Relaxed structures: I4/mmm Bi2O2Se(112) on Cmcm BaPdS2(010)

1 cell of Bi2O2Se(112) on 1 of BaPdS2(010), with [1-10] along [001]; the film is strained by +2.0% and +1.1% in the plane and −1.0% along its normal. The learned potential PET-MAD placed the film on the substrate, for up to three pairs of terminations. DFT then relaxed up to 6 Å on each side of the interface, with the rest of the substrate held and the rest of the film rigid, and the same atoms of each slab alone.

The interface (10 Ba, 18 Bi, 18 O, 10 Pd, 20 S and 9 Se atoms), relaxed in r2SCAN+rVV10:
85
Lattice="5.6048 0 0 0 6.7771 0 0 0 60.48" pbc="T T F"
Ba 1.395 3.394 6.912
S 4.201 1.616 7.245
S 4.202 5.174 7.248
Pd 2.806 0.006 8.299
Pd 5.601 0.007 8.295
S 1.401 1.62 9.366
S 1.4 5.168 9.366
Ba 4.206 3.389 9.943
Ba 1.401 0 12.07
S 4.204 1.78 12.646
S 4.204 4.997 12.646
Pd 0 3.389 13.674
Pd 2.802 3.389 13.674
S 1.401 1.78 14.703
S 1.401 4.997 14.703
Ba 4.204 0 15.279
Ba 1.401 3.389 17.403
S 4.204 1.609 17.979
S 4.204 5.168 17.979
Pd 0 0 19.008
Pd 2.802 0 19.008
S 1.401 1.609 20.036
S 1.401 5.168 20.036
Ba 4.204 3.389 20.612
Ba 1.401 0 22.736
S 4.204 1.78 23.313
S 4.204 4.997 23.313
Pd 0 3.389 24.341
Pd 2.802 3.389 24.341
S 1.401 1.78 25.369
S 1.401 4.997 25.369
Ba 4.204 0 25.946
Ba 1.412 3.338 28.055
S 4.217 1.679 28.644
S 4.218 5.204 28.646
Pd 0.013 0.056 29.63
Pd 2.818 0.056 29.631
S 1.415 5.199 30.568
S 1.416 1.61 30.743
Ba 4.219 3.431 31.403
Bi 1.417 6.138 33.123
Se 4.221 0.781 33.54
O 0.064 4.352 33.526
O 2.772 4.353 33.527
Bi 1.419 2.709 34.278
Bi 4.222 4.869 35.198
O 0.027 3.134 35.977
O 2.813 3.133 35.976
Se 1.418 6.532 36.06
Bi 4.225 1.42 36.667
Bi 1.422 3.679 37.81
O 0.025 1.985 38.47
O 2.817 1.985 38.47
Se 4.221 5.38 38.476
Bi 1.424 0.265 39.178
Bi 4.225 2.558 40.23
O 0.015 0.846 40.949
O 2.828 0.846 40.95
Se 1.418 4.241 40.956
Bi 4.227 5.904 41.658
Bi 1.423 1.419 42.71
Se 4.221 3.103 43.435
O 0.025 6.484 43.429
O 2.817 6.485 43.429
Bi 1.424 4.765 44.137
Bi 4.225 0.281 45.189
Se 1.418 1.964 45.914
O 0.015 5.346 45.908
O 2.828 5.346 45.909
Bi 4.227 3.626 46.616
Bi 1.423 5.919 47.669
Se 4.221 0.825 48.394
O 0.025 4.207 48.388
O 2.817 4.207 48.388
Bi 1.424 2.487 49.096
Bi 4.226 4.727 50.212
O 0.049 3.083 50.891
O 2.794 3.083 50.889
Se 1.421 6.451 50.882
Bi 4.226 1.263 51.708
Bi 1.425 3.419 52.629
Se 4.222 5.442 53.227
O 0.106 1.772 53.264
O 2.743 1.77 53.267
Bi 1.424 0.056 53.579

The strained slab of I4/mmm Bi2O2Se(112) alone (18 Bi, 18 O and 9 Se atoms), relaxed in r2SCAN+rVV10:
45
Lattice="5.6048 0 0 0 6.7771 0 0 0 33.6" pbc="T T F"
Bi 1.425 6.12 6.633
Se 4.227 0.752 6.983
O 0.108 4.414 6.957
O 2.742 4.414 6.957
Bi 1.425 2.76 7.595
Bi 4.228 4.9 8.513
O 0.056 3.092 9.328
O 2.795 3.092 9.328
Se 1.424 6.534 9.325
Bi 4.229 1.441 9.961
Bi 1.426 3.63 11.159
O 0.03 1.975 11.834
O 2.822 1.976 11.833
Se 4.226 5.371 11.84
Bi 1.429 0.256 12.542
Bi 4.23 2.549 13.594
O 0.019 0.837 14.313
O 2.833 0.837 14.313
Se 1.423 4.232 14.319
Bi 4.232 5.894 15.021
Bi 1.428 1.41 16.073
Se 4.226 3.093 16.799
O 0.03 6.475 16.793
O 2.822 6.475 16.792
Bi 1.429 4.756 17.5
Bi 4.23 0.271 18.553
Se 1.423 1.955 19.278
O 0.019 5.337 19.272
O 2.833 5.336 19.272
Bi 4.232 3.617 19.98
Bi 1.428 5.91 21.032
Se 4.226 0.816 21.758
O 0.03 4.198 21.752
O 2.822 4.198 21.751
Bi 1.429 2.478 22.459
Bi 4.231 4.718 23.575
Se 1.426 6.442 24.246
O 0.054 3.074 24.254
O 2.799 3.074 24.253
Bi 4.231 1.254 25.071
Bi 1.43 3.41 25.993
O 0.11 1.762 26.628
O 2.748 1.761 26.63
Se 4.227 5.432 26.591
Bi 1.429 0.047 26.942
